Relaxed structures from a DFT study of these cases:
- an O vacancy with added H near the interface of amorphous HfO2 on amorphous In3GaZn2O8
- an O vacancy near the interface of amorphous HfO2 on amorphous In3GaZn2O8

They can include metastable forms and reference structures, such as a clean host or a free molecule. Learned potentials proposed many of the starting structures, and made any amorphous part.

A periodic cell (Ga10HHf40In30O159Zn20, charge +3), relaxed in r2SCAN:
260
Lattice="11 0 0 0 11 0 0 0 26.6804" pbc="T T T"
In 1.714 9.249 0.292
O 4.315 5.719 0.352
O 5.055 10.988 0.534
Ga 0.83 4.07 0.763
O 3.46 8.244 0.754
O 10.51 5.388 0.933
In 9.617 1.819 0.956
Zn 5.036 1.862 1.065
O 0.388 7.781 1.15
O 6.964 5.281 1.448
Zn 6.891 7.383 1.446
O 7.428 9.629 1.491
O 8.841 7.32 1.605
In 9.617 9.373 1.815
O 0.538 2.61 1.919
O 0.701 10.201 1.945
In 1.853 0.957 2.031
In 4.845 9.489 1.986
O 1.914 5.007 2.062
In 3.64 6.478 2.139
Zn 7.211 0.4 2.26
In 8.851 5.257 2.337
O 3.536 2.179 2.397
Ga 0.714 6.442 2.422
O 9.227 0.397 2.488
O 6.35 2.237 2.549
Zn 5.875 4.096 2.464
O 9.097 3.196 2.777
O 5.373 7.588 2.79
O 3.135 10.421 2.975
O 2.101 7.311 3.33
Zn 2.995 3.768 3.37
O 4.565 4.997 3.517
O 5.812 10.673 3.559
O 10.504 5.866 3.693
In 1.563 9.234 3.737
Zn 4.325 0.904 3.754
O 10.273 9.082 3.928
Zn 7.71 2.411 3.958
In 10.938 3.453 3.963
O 0.694 1.327 4.216
O 7.881 5.634 4.25
In 9.979 0.149 4.503
In 5.774 6.56 4.669
In 9.242 7.369 4.696
O 1.829 3.801 4.938
O 8.028 0.681 4.956
O 7.279 8.067 4.975
O 3.578 1.484 5.395
In 6.672 9.94 5.35
O 7.033 3.092 5.675
O 9.764 3.665 5.675
O 3.865 6.885 5.758
O 1.879 9.214 5.805
Ga 8.061 4.655 5.854
In 1.585 1.537 6.124
In 2.618 5.25 6.257
O 6.286 5.472 6.379
O 4.748 9.765 6.351
O 10.739 0.17 6.504
Ga 3.412 8.471 6.533
O 9.891 7.998 6.579
Ga 4.275 0.508 6.78
In 7.659 1.452 6.926
Zn 5.477 3.59 6.88
Zn 0.291 9.275 6.904
O 7.504 10.383 7.251
O 0.96 5.595 7.425
O 5.6 1.573 7.451
O 8.774 5.394 7.454
O 3.792 4.189 7.562
In 10.509 4.048 7.676
O 2.74 0.54 7.784
O 0.844 2.393 7.936
Ga 9.123 7.133 7.955
O 9.032 2.349 8.154
Zn 6.447 6.062 8.159
O 2.971 8.174 8.364
In 10.383 0.673 8.531
O 6.361 4.091 8.847
O 7.53 7.632 8.801
O 0.522 9.806 8.83
Zn 1.296 6.628 8.994
In 7.097 9.795 9.17
Zn 2.179 2.131 9.323
In 2.621 10.077 9.27
Zn 5.428 1.274 9.417
O 10.346 7.077 9.359
In 4.371 4.474 9.606
O 4.889 10.316 9.652
O 7.273 1.062 9.841
In 8.012 3.352 9.817
O 10.032 4.292 9.826
O 5.312 6.468 9.784
O 4.045 2.447 9.907
O 9.128 10.034 9.856
O 2.654 5.669 10.15
Ga 10.587 8.837 10.265
In 3.63 7.519 10.361
O 10.501 1.242 10.503
O 2.389 0.489 10.732
O 1.37 7.98 10.693
Ga 9.765 5.928 10.862
In 7.004 7.14 10.963
O 1.718 3.042 11.165
O 7.985 5.272 11.235
In 8.649 0.557 11.339
O 6.72 9.232 11.296
O 9.123 7.665 11.473
In 10.671 3.084 11.58
Ga 5.093 10.116 11.582
Zn 0.84 0.405 11.81
O 8.545 2.663 11.8
O 3.63 8.967 11.831
In 3.568 1.988 11.93
O 4.104 4.155 12.034
In 2.093 4.894 12.07
O 10.919 9.694 12.074
O 5.419 0.894 12.248
O 10.917 5.268 12.196
O 5.694 6.736 12.646
In 1.527 8.337 12.778
Zn 8.107 4.178 12.952
O 10.905 1.53 13.092
Ga 5.112 5.101 13.211
In 9.324 8.836 13.176
O 2.295 6.455 13.48
H 7.69 6.966 13.491
O 8.344 10.9 13.47
O 2.641 1.044 13.571
O 6.391 3.87 13.73
O 5.243 9.966 13.785
O 1.245 3.896 13.981
O 10.79 7.581 13.96
Zn 5.734 8.113 13.958
Hf 6.328 0.565 14.143
O 7.773 7.689 14.137
Zn 3.36 10.407 14.341
O 9.272 4.668 14.413
Hf 0.141 5.643 14.42
Zn 9.834 0.662 14.57
Hf 1.189 2.034 14.68
O 2.333 8.754 14.714
O 4.427 5.282 14.962
O 5.128 1.803 15.189
O 0.501 10.871 15.32
Hf 3.16 6.941 15.409
O 10.327 2.269 15.6
Hf 5.835 3.85 15.728
Zn 8.415 6.666 15.703
O 4.925 7.997 15.687
O 1.579 5.815 15.993
O 6.705 10.687 15.989
O 7.556 2.523 16.108
O 2.431 2.362 16.285
O 7.047 5.32 16.327
O 10.104 5.946 16.29
O 3.217 10.704 16.288
Hf 9.257 3.823 16.387
Hf 1.395 9.716 16.667
Hf 4.181 1.305 16.953
O 7.668 7.903 17.033
Hf 5.861 8.962 17.196
O 4.741 3.415 17.334
O 2.523 7.848 17.309
Hf 7.727 0.897 17.421
O 10.825 8.332 17.365
O 0.057 3.987 17.552
O 9.422 10.681 17.562
Hf 0.681 6.485 17.74
Hf 1.911 3.345 17.956
O 8.572 4.558 18.159
O 5.904 1.248 18.29
O 9.182 2.042 18.294
Hf 7.074 6.001 18.35
Hf 9.04 8.808 18.335
O 5.361 7.411 18.391
O 1.286 10.719 18.419
O 4.534 9.916 18.465
O 7.234 10.005 18.599
O 3.328 1.975 18.736
O 2.149 5.164 18.757
Hf 10.462 0.551 19.221
O 0.855 2.134 19.169
O 5.952 4.854 19.372
Hf 3.612 8.147 19.382
Hf 5.226 3.032 19.487
Hf 9.993 3.654 19.455
O 10.652 5.84 19.477
O 8.341 7.163 19.469
O 1.463 7.696 19.708
O 10.01 9.508 19.957
Hf 2.467 0.692 20.131
Hf 5.875 10.683 20.09
O 6.811 2.432 20.495
O 3.609 6.575 20.644
O 4.487 1.03 20.731
O 9.79 1.92 20.714
O 8.643 4.506 20.694
Hf 1.493 5.765 20.682
O 2.692 9.701 20.697
O 5.044 9.02 20.892
O 0.612 0.171 20.999
O 0.424 3.998 21.061
O 4.263 3.688 21.152
Hf 9.269 6.329 21.161
Hf 0.687 9.064 21.201
O 7.288 10.65 21.443
O 2.264 1.927 21.743
O 0.084 6.979 21.862
Hf 7.483 3.465 22.02
Hf 0.269 2.132 22.117
O 8.014 7.599 22.095
Hf 4.386 5.497 22.234
O 6.395 5.176 22.41
O 2.247 5.642 22.552
Hf 3.885 9.118 22.619
Hf 4.13 2.145 22.68
Hf 8.189 9.51 22.702
O 1.946 8.559 22.812
O 10.21 9.394 22.791
O 4.17 0.02 23.122
O 8.847 5.336 23.068
O 6.177 2.338 23.25
O 8.901 2.59 23.279
O 4.791 7.358 23.27
O 4.022 4.051 23.633
O 0.586 0.666 23.734
O 0.43 3.245 23.829
Hf 7.249 6.562 23.823
Hf 1.347 6.866 23.864
O 7.265 8.617 24.29
O 8.606 10.899 24.28
O 3.21 1.83 24.579
Hf 9.717 4.194 24.56
Hf 7.509 1.682 24.694
Hf 10.504 10.234 24.707
O 6.119 0.168 24.937
O 10.922 5.901 24.911
O 3.733 9.177 24.863
O 5.744 5.79 25.023
O 2.794 6.294 25.068
Hf 4.112 0.1 25.28
Hf 1.165 1.883 25.288
O 0.586 8.491 25.254
O 8.028 3.493 25.486
O 8.407 6.226 25.5
Hf 3.851 4.296 25.61
Hf 4.476 7.368 25.628
Hf 7.276 9.873 26.099
O 10.834 0.548 26.215
O 10.586 3.114 26.206
O 9.284 9.127 26.23
O 5.295 3.131 26.347
O 2.158 3.502 26.3
Zn 6.754 4.667 26.32
Hf 10.022 7.101 26.368
O 2.374 0.297 26.523
O 6.027 8.28 26.586
O 7.909 0.952 26.664

A periodic cell (Ga10HHf40In30O159Zn20, charge +3), relaxed in r2SCAN:
260
Lattice="11 0 0 0 11 0 0 0 26.6804" pbc="T T T"
O 4.327 5.742 0.344
In 1.715 9.256 0.274
O 5.074 10.997 0.512
Ga 0.827 4.085 0.743
O 3.464 8.262 0.739
In 9.617 1.833 0.945
O 10.496 5.392 0.904
Zn 5.061 1.867 1.078
O 0.393 7.785 1.134
O 6.983 5.291 1.429
Zn 6.892 7.378 1.432
O 7.408 9.657 1.492
O 8.841 7.337 1.596
In 9.61 9.384 1.788
O 0.57 2.614 1.905
O 0.695 10.215 1.908
In 1.871 0.958 1.998
O 1.928 5.049 1.989
In 4.859 9.506 1.972
In 3.644 6.508 2.13
Zn 7.211 0.411 2.301
In 8.867 5.253 2.324
O 3.566 2.158 2.417
Ga 0.719 6.45 2.411
O 9.229 0.402 2.458
O 6.405 2.266 2.506
Zn 5.897 4.115 2.46
O 9.135 3.195 2.748
O 5.379 7.608 2.773
O 3.129 10.416 2.94
Zn 3.01 3.796 3.28
O 2.097 7.324 3.322
O 4.582 5.019 3.489
O 5.78 10.699 3.564
O 10.496 5.887 3.665
In 1.541 9.245 3.695
Zn 4.253 0.872 3.822
Zn 7.739 2.454 3.935
O 10.264 9.081 3.888
In 10.985 3.397 3.959
O 0.707 1.274 4.225
O 7.871 5.622 4.229
In 9.955 0.133 4.466
In 9.23 7.369 4.639
In 5.764 6.579 4.662
O 1.849 3.905 4.798
O 8.008 0.69 4.899
O 7.282 8.081 4.926
In 6.653 9.938 5.328
O 3.535 1.345 5.505
O 7.011 3.11 5.647
O 9.749 3.616 5.619
O 3.837 6.916 5.692
Ga 8.06 4.659 5.84
O 1.879 9.352 5.76
In 1.564 1.136 6.172
In 2.622 5.25 6.177
O 6.305 5.511 6.376
O 4.785 9.699 6.398
O 10.665 0.046 6.473
O 9.912 7.908 6.532
Ga 3.365 8.479 6.522
Ga 4.292 0.415 6.91
In 7.659 1.46 6.859
Zn 5.481 3.594 6.875
Zn 0.304 9.173 6.907
O 7.535 10.391 7.208
O 5.616 1.563 7.441
O 1.011 5.498 7.432
O 3.803 4.228 7.517
O 8.809 5.29 7.452
In 10.58 3.948 7.586
O 2.766 0.3 7.921
O 0.851 2.227 7.882
Ga 9.182 7.021 7.914
O 9.054 2.301 8.09
Zn 6.373 6.069 8.172
O 2.829 8.089 8.266
In 10.337 0.597 8.501
O 6.315 4.1 8.82
O 7.582 7.568 8.771
O 0.449 9.756 8.81
Zn 1.507 6.685 8.896
In 7.075 9.675 9.065
Zn 2.228 1.905 9.232
O 10.465 7.006 9.268
Zn 5.489 1.319 9.418
In 2.578 9.77 9.501
In 4.294 4.467 9.56
O 5.105 10.357 9.612
In 8.009 3.36 9.735
O 10.032 4.217 9.739
O 5.315 6.474 9.837
O 9.045 10.028 9.799
O 7.314 1.318 9.935
O 4.032 2.42 9.867
Ga 10.508 8.79 10.215
O 2.649 5.717 10.25
O 10.468 1.166 10.486
O 2.309 0.43 10.721
Ga 9.85 5.864 10.726
O 1.29 8.17 10.751
In 7.05 7.134 10.955
O 1.751 3.028 11.062
O 8.008 5.261 11.093
In 3.837 7.181 11.145
In 8.63 0.525 11.298
O 9.197 7.591 11.302
In 10.729 3.043 11.405
O 6.819 9.226 11.377
Ga 5.19 10.146 11.532
O 3.613 9.147 11.597
Zn 0.781 0.342 11.84
In 3.492 1.943 11.879
O 8.644 2.695 11.971
O 4.089 4.113 12.043
In 2.061 4.799 12.14
O 10.893 5.19 12.144
O 5.387 0.927 12.228
O 10.671 9.739 12.194
O 5.545 6.766 12.574
Zn 7.932 4.385 12.805
In 1.445 8.349 12.793
O 10.922 1.603 13.061
In 9.335 8.486 13.141
Ga 5.007 5.109 13.248
O 2.743 6.602 13.158
O 8.17 0.461 13.539
O 2.595 0.987 13.537
O 6.347 3.939 13.745
O 5.189 9.95 13.737
Zn 9.29 2.335 13.907
O 10.9 7.339 13.853
O 1.266 3.871 13.973
Zn 5.903 8.14 13.961
H 8.757 10.959 14.125
Hf 6.12 0.638 14.163
O 7.782 7.853 14.191
O 9.175 4.427 14.335
Zn 3.319 10.376 14.324
Hf 0.016 5.41 14.405
O 2.278 8.74 14.683
Hf 1.083 1.791 14.761
O 4.389 5.288 15.009
O 4.998 1.893 15.205
Hf 3.167 6.981 15.375
O 0.683 10.925 15.447
O 10.294 2.421 15.591
Zn 8.3 6.747 15.633
O 4.937 7.995 15.649
Hf 5.786 3.876 15.757
O 1.51 5.881 15.855
O 6.628 10.734 15.979
O 7.494 2.527 16.078
O 9.963 5.89 16.208
O 2.385 2.321 16.301
O 3.332 10.63 16.291
O 7.084 5.287 16.355
Hf 9.136 3.866 16.512
Hf 1.448 9.695 16.742
Hf 4.142 1.303 16.987
O 7.615 7.914 17.075
Hf 5.813 9.002 17.178
O 2.534 7.824 17.274
Hf 7.713 0.899 17.4
O 4.69 3.456 17.361
O 10.808 8.305 17.351
O 0.055 4.102 17.565
O 9.414 10.707 17.595
Hf 0.64 6.43 17.672
Hf 1.911 3.365 17.937
O 9.171 2.125 18.217
O 5.898 1.285 18.281
O 8.551 4.631 18.262
Hf 9.033 8.822 18.336
Hf 7.045 6.068 18.366
O 5.328 7.445 18.384
O 4.514 9.944 18.498
O 1.32 10.718 18.463
O 7.21 10.035 18.572
O 2.141 5.213 18.705
O 3.311 2 18.756
O 0.827 2.16 19.114
Hf 10.461 0.58 19.212
O 5.933 4.896 19.377
Hf 3.618 8.164 19.415
Hf 5.221 3.068 19.494
Hf 10.014 3.688 19.476
O 10.652 5.883 19.479
O 8.325 7.2 19.491
O 1.487 7.741 19.72
O 10.016 9.523 19.947
Hf 5.87 10.698 20.091
Hf 2.474 0.704 20.153
O 6.819 2.479 20.484
O 3.615 6.573 20.638
O 4.495 1.054 20.734
O 9.79 1.935 20.681
Hf 1.501 5.802 20.66
O 2.703 9.732 20.736
O 8.692 4.516 20.75
O 5.049 9.029 20.904
O 0.604 0.199 20.992
O 0.46 4.005 21.034
O 4.26 3.708 21.158
Hf 9.269 6.362 21.174
Hf 0.688 9.086 21.205
O 7.302 10.675 21.42
O 2.257 1.945 21.748
O 0.088 7.001 21.856
Hf 7.472 3.495 22.024
Hf 0.258 2.145 22.12
O 8.006 7.625 22.098
Hf 4.382 5.517 22.249
O 6.394 5.207 22.403
O 2.241 5.662 22.538
Hf 3.88 9.142 22.633
Hf 4.131 2.167 22.684
Hf 8.186 9.535 22.695
O 1.942 8.578 22.821
O 10.206 9.407 22.781
O 4.177 0.043 23.118
O 8.847 5.379 23.085
O 6.177 2.358 23.243
O 8.916 2.612 23.255
O 4.785 7.378 23.272
O 4.019 4.067 23.636
O 0.581 0.683 23.72
O 0.437 3.266 23.817
Hf 7.247 6.593 23.829
Hf 1.344 6.879 23.861
O 7.259 8.65 24.284
O 8.615 10.925 24.256
O 3.208 1.843 24.569
Hf 9.722 4.211 24.551
Hf 7.519 1.694 24.681
Hf 10.501 10.248 24.701
O 6.125 0.189 24.917
O 10.918 5.915 24.905
O 3.733 9.201 24.861
O 5.74 5.801 25.011
O 2.793 6.31 25.062
O 0.58 8.505 25.243
Hf 4.119 0.124 25.276
Hf 1.169 1.895 25.278
O 8.026 3.514 25.459
O 8.395 6.259 25.504
Hf 3.854 4.314 25.616
Hf 4.477 7.384 25.625
Hf 7.265 9.9 26.101
O 10.842 0.56 26.201
O 10.586 3.121 26.192
O 9.276 9.15 26.221
O 5.288 3.14 26.35
O 2.158 3.509 26.286
Zn 6.751 4.675 26.308
Hf 10.017 7.113 26.365
O 2.38 0.315 26.513
O 7.921 0.969 26.633
O 6.033 8.29 26.575

A periodic cell (Ga10HHf40In30O159Zn20, charge +2, net moment 1 μB), relaxed in r2SCAN:
260
Lattice="11 0 0 0 11 0 0 0 26.6804" pbc="T T T"
O 4.33 5.744 0.341
In 1.716 9.257 0.276
O 5.067 0.003 0.514
Ga 0.83 4.086 0.746
O 3.468 8.265 0.735
O 10.5 5.395 0.909
In 9.621 1.835 0.953
Zn 5.065 1.872 1.083
O 0.393 7.789 1.132
O 6.99 5.295 1.43
Zn 6.894 7.383 1.43
O 7.41 9.663 1.487
O 8.842 7.342 1.584
In 9.61 9.387 1.794
O 0.572 2.614 1.908
O 0.696 10.219 1.909
In 1.874 0.962 2.002
O 1.932 5.052 1.989
In 4.861 9.511 1.974
In 3.65 6.508 2.129
Zn 7.216 0.415 2.309
In 8.871 5.266 2.335
O 3.567 2.166 2.419
Ga 0.723 6.456 2.411
O 9.23 0.406 2.47
O 6.416 2.272 2.506
Zn 5.907 4.119 2.465
O 9.139 3.204 2.755
O 5.383 7.611 2.768
O 3.129 10.418 2.941
Zn 3.018 3.801 3.299
O 2.102 7.337 3.309
O 4.59 5.024 3.484
O 5.784 10.706 3.562
O 10.498 5.907 3.669
In 1.538 9.252 3.704
Zn 4.253 0.873 3.826
Zn 7.744 2.462 3.949
O 10.263 9.087 3.89
In 10.985 3.401 3.975
O 0.697 1.281 4.239
O 7.875 5.634 4.235
In 9.952 0.132 4.492
In 5.768 6.591 4.669
In 9.236 7.378 4.668
O 1.847 3.934 4.801
O 8.009 0.705 4.918
O 7.286 8.102 4.907
In 6.656 9.955 5.34
O 3.517 1.361 5.491
O 9.757 3.635 5.632
O 7.021 3.126 5.654
O 3.836 6.924 5.674
O 1.869 9.34 5.763
Ga 8.067 4.676 5.853
In 1.55 1.157 6.193
In 2.613 5.271 6.204
O 6.316 5.539 6.388
O 4.773 9.719 6.366
O 10.665 0.047 6.499
Ga 3.369 8.485 6.517
O 9.908 7.938 6.551
Ga 4.279 0.431 6.896
In 7.653 1.476 6.891
Zn 5.492 3.617 6.874
Zn 0.32 9.178 6.951
O 7.516 10.404 7.224
O 5.601 1.578 7.426
O 8.822 5.327 7.444
O 3.813 4.239 7.509
O 1.012 5.53 7.462
In 10.574 3.977 7.621
O 2.751 0.311 7.899
O 0.842 2.25 7.892
Ga 9.176 7.055 7.942
O 9.055 2.32 8.107
Zn 6.384 6.097 8.194
O 2.853 8.098 8.256
In 10.319 0.592 8.532
O 6.334 4.111 8.811
O 7.582 7.588 8.793
O 0.461 9.758 8.853
Zn 1.497 6.707 8.954
In 7.066 9.678 9.087
Zn 2.213 1.931 9.241
O 10.442 7.035 9.295
Zn 5.46 1.32 9.407
In 2.593 9.783 9.496
In 4.324 4.475 9.556
O 5.06 10.364 9.593
In 8.01 3.382 9.771
O 10.025 4.26 9.755
O 5.327 6.492 9.838
O 9.044 10.057 9.806
O 7.284 1.334 9.913
O 4.024 2.44 9.861
O 2.675 5.655 10.245
Ga 10.526 8.799 10.279
O 10.439 1.191 10.503
O 2.317 0.456 10.692
O 1.404 8.029 10.687
Ga 9.836 5.917 10.771
In 7.056 7.165 11.046
O 1.728 3.021 11.075
O 8.003 5.3 11.111
In 3.785 7.211 11.074
In 8.582 0.554 11.3
O 6.782 9.254 11.331
In 10.706 3.066 11.423
O 9.225 7.651 11.373
Ga 5.155 10.149 11.52
O 3.584 9.168 11.62
Zn 0.786 0.359 11.823
In 3.476 1.947 11.877
O 8.625 2.747 11.941
O 4.078 4.074 12.082
In 2.064 4.789 12.147
O 10.875 9.664 12.082
O 5.348 0.918 12.226
O 10.894 5.197 12.161
O 5.42 6.782 12.53
Zn 7.961 4.443 12.838
In 1.428 8.303 12.774
O 10.905 1.6 13.066
Ga 4.998 5.119 13.239
O 2.689 6.57 13.209
In 9.305 8.609 13.264
O 8.107 0.594 13.524
O 2.593 0.971 13.538
O 5.209 9.91 13.733
O 6.361 3.981 13.75
Zn 9.271 2.289 13.936
O 10.873 7.342 13.865
O 7.716 7.409 13.925
H 8.594 10.818 13.914
O 1.261 3.864 13.987
Zn 5.93 8.09 13.965
Hf 6.084 0.626 14.149
Zn 3.313 10.343 14.297
O 9.201 4.382 14.357
Hf 0.017 5.426 14.408
Hf 1.079 1.798 14.749
O 2.271 8.726 14.697
O 4.386 5.281 15.014
O 4.995 1.909 15.195
Hf 3.162 6.965 15.365
O 0.717 10.935 15.464
O 10.302 2.394 15.624
Zn 8.274 6.703 15.574
O 4.936 7.982 15.646
Hf 5.786 3.877 15.747
O 1.512 5.868 15.877
O 6.603 10.736 15.981
O 7.495 2.531 16.099
O 9.957 5.885 16.219
O 2.395 2.316 16.301
O 3.366 10.618 16.28
O 7.075 5.272 16.378
Hf 9.152 3.852 16.512
Hf 1.47 9.686 16.724
Hf 4.148 1.303 16.971
O 7.628 7.921 17.013
Hf 5.811 8.997 17.158
O 2.555 7.809 17.298
O 10.827 8.299 17.347
Hf 7.719 0.891 17.385
O 4.699 3.455 17.367
O 0.059 4.092 17.581
O 9.421 10.699 17.587
Hf 0.638 6.423 17.671
Hf 1.916 3.355 17.935
O 9.175 2.103 18.236
O 5.905 1.275 18.282
O 8.556 4.611 18.272
Hf 9.039 8.812 18.301
Hf 7.047 6.055 18.353
O 5.346 7.438 18.381
O 4.515 9.926 18.503
O 1.335 10.705 18.462
O 7.215 10.019 18.561
O 2.143 5.199 18.715
O 3.32 1.992 18.753
O 0.837 2.145 19.115
Hf 10.469 0.565 19.203
O 5.946 4.89 19.386
Hf 3.617 8.148 19.39
Hf 5.229 3.059 19.484
Hf 10.015 3.672 19.478
O 10.653 5.872 19.489
O 8.334 7.196 19.465
O 1.484 7.728 19.725
O 10.022 9.508 19.931
Hf 2.482 0.688 20.138
Hf 5.877 10.684 20.077
O 6.826 2.475 20.485
O 3.619 6.565 20.633
O 4.505 1.042 20.73
O 9.801 1.92 20.688
Hf 1.502 5.791 20.658
O 2.711 9.715 20.73
O 8.705 4.509 20.763
O 5.062 9.022 20.907
O 0.614 0.185 20.988
O 0.469 3.991 21.037
O 4.267 3.7 21.155
Hf 9.271 6.362 21.158
Hf 0.691 9.077 21.194
O 7.311 10.674 21.41
O 2.268 1.932 21.739
O 0.085 6.993 21.862
Hf 7.47 3.492 22.021
Hf 0.273 2.135 22.11
O 8.005 7.625 22.086
Hf 4.384 5.511 22.24
O 6.396 5.206 22.403
O 2.245 5.659 22.538
Hf 3.885 9.137 22.619
Hf 4.135 2.158 22.675
Hf 8.189 9.534 22.686
O 1.944 8.573 22.816
O 10.208 9.406 22.777
O 4.181 0.037 23.116
O 8.851 5.385 23.089
O 6.177 2.354 23.246
O 8.909 2.613 23.259
O 4.784 7.373 23.27
O 4.021 4.063 23.633
O 0.59 0.677 23.72
O 0.435 3.257 23.815
Hf 7.25 6.593 23.823
Hf 1.345 6.878 23.855
O 7.263 8.65 24.277
O 8.615 10.924 24.252
Hf 9.724 4.21 24.546
O 3.209 1.839 24.565
Hf 7.522 1.697 24.682
Hf 10.502 10.247 24.696
O 6.127 0.189 24.921
O 10.922 5.913 24.907
O 3.734 9.199 24.858
O 5.744 5.801 25.009
O 2.795 6.31 25.06
O 0.582 8.505 25.241
Hf 4.12 0.121 25.274
Hf 1.169 1.895 25.278
O 8.029 3.517 25.463
O 8.394 6.265 25.504
Hf 3.857 4.315 25.612
Hf 4.479 7.385 25.62
Hf 7.271 9.9 26.097
O 10.84 0.562 26.198
O 10.589 3.123 26.195
O 9.28 9.153 26.219
O 5.29 3.143 26.35
O 2.161 3.51 26.284
Zn 6.755 4.681 26.309
Hf 10.018 7.114 26.364
O 2.38 0.315 26.512
O 7.928 0.971 26.633
O 6.037 8.292 26.569
